Relaxed structures: YSi on CdS(0001)

The contact is strained to fit the semiconductor's face, in one or more orientations, and the learned potential PET-MAD chose the terminations. DFT then relaxed each cell, with the semiconductor's middle held.

A periodic cell with two interfaces (Cd27S32Si16Y26), relaxed in r2SCAN:
101
Lattice="8.3407 0 0 -4.1703 7.2232 0 -4.3594 2.8857 40.2127" pbc="T T T"
S 0 2.408 1.277
S 4.17 2.408 1.277
S -2.085 6.019 1.277
S 2.085 6.019 1.277
Cd -2.085 3.612 2.111
Cd 2.085 3.612 2.111
Cd -4.17 7.223 2.111
Cd 0 7.223 2.111
S -2.085 3.612 4.666
S 2.085 3.612 4.666
S -4.17 7.223 4.666
S 0 7.223 4.666
Cd 0 2.408 5.5
Cd 4.17 2.408 5.5
Cd -2.085 6.019 5.5
Cd 2.085 6.019 5.5
Cd 4.583 3.665 7.928
S -1.543 5.27 7.926
Cd 0.967 6.385 7.981
S 0.482 1.777 8.076
Y 2.332 2.464 9.932
Cd -0.654 3.729 9.872
Y 3.152 7.74 9.937
S 4.803 1.403 10.014
S 2.834 5.077 10.04
Cd -2.216 6.489 10.031
S 2.199 2.422 12.666
S -3.012 4.229 12.709
S 0.122 6.041 12.708
S -5.088 7.845 12.67
Y 4.812 1.513 12.846
Y 2.736 5.128 12.86
Y -0.412 3.35 12.953
Y -2.492 6.944 13.019
Y 2.207 2.426 15.401
Y -3.007 4.229 15.422
Y 0.124 6.038 15.42
Y -5.093 7.845 15.403
Si 4.813 1.523 16.02
Si -0.399 3.329 16.016
Si 2.729 5.135 16.02
Si -2.487 6.941 16.03
Si -1.962 2.424 17.66
Si 1.166 4.231 17.657
Si -4.051 6.038 17.663
Si -0.922 7.846 17.661
Y 0.643 1.524 18.388
Y 3.77 3.328 18.386
Y -1.442 5.135 18.39
Y 1.686 6.941 18.386
Y -1.961 2.429 20.689
Y 1.16 4.231 20.69
Y -4.044 6.041 20.692
Y -0.922 7.843 20.69
Si 3.771 3.331 21.412
Si -1.443 5.137 21.425
Si 1.686 6.941 21.412
Si -3.526 8.746 21.42
Si 2.21 2.428 23.055
Si -3.008 4.232 23.054
Si 0.123 6.039 23.055
Si -5.092 7.842 23.055
Y -0.402 3.327 23.663
Y 2.729 5.136 23.669
Y -2.482 6.943 23.678
Y 0.644 8.748 23.668
Y 2.215 2.448 26.026
Y -5.111 7.844 26.027
Y -2.982 4.237 26.128
Y 0.108 6.023 26.132
S -0.368 3.279 26.403
S 2.74 5.135 26.415
S -2.529 7.013 26.432
S 0.637 8.742 26.424
Cd -1.686 5.555 28.904
Cd -3.607 3.531 29.115
Cd 1.021 6.268 29.111
S -0.215 2.932 31.111
S -2.245 6.481 31.294
S 3.963 2.803 31.389
S 1.953 6.488 31.426
Cd -2.438 8.924 32.12
Cd -4.286 5.241 32.174
Cd -0.181 5.211 32.198
Cd -6.331 8.959 32.162
S -4.359 5.293 34.712
S -0.189 5.293 34.712
S -6.445 8.905 34.712
S -2.274 8.905 34.712
Cd -0.189 2.886 35.547
Cd 3.981 2.886 35.547
Cd -2.274 6.497 35.547
Cd 1.896 6.497 35.547
S -0.189 2.886 38.101
S 3.981 2.886 38.101
S -2.274 6.497 38.101
S 1.896 6.497 38.101
Cd -4.359 5.293 38.936
Cd -0.189 5.293 38.936
Cd -6.445 8.905 38.936
Cd -2.274 8.905 38.936
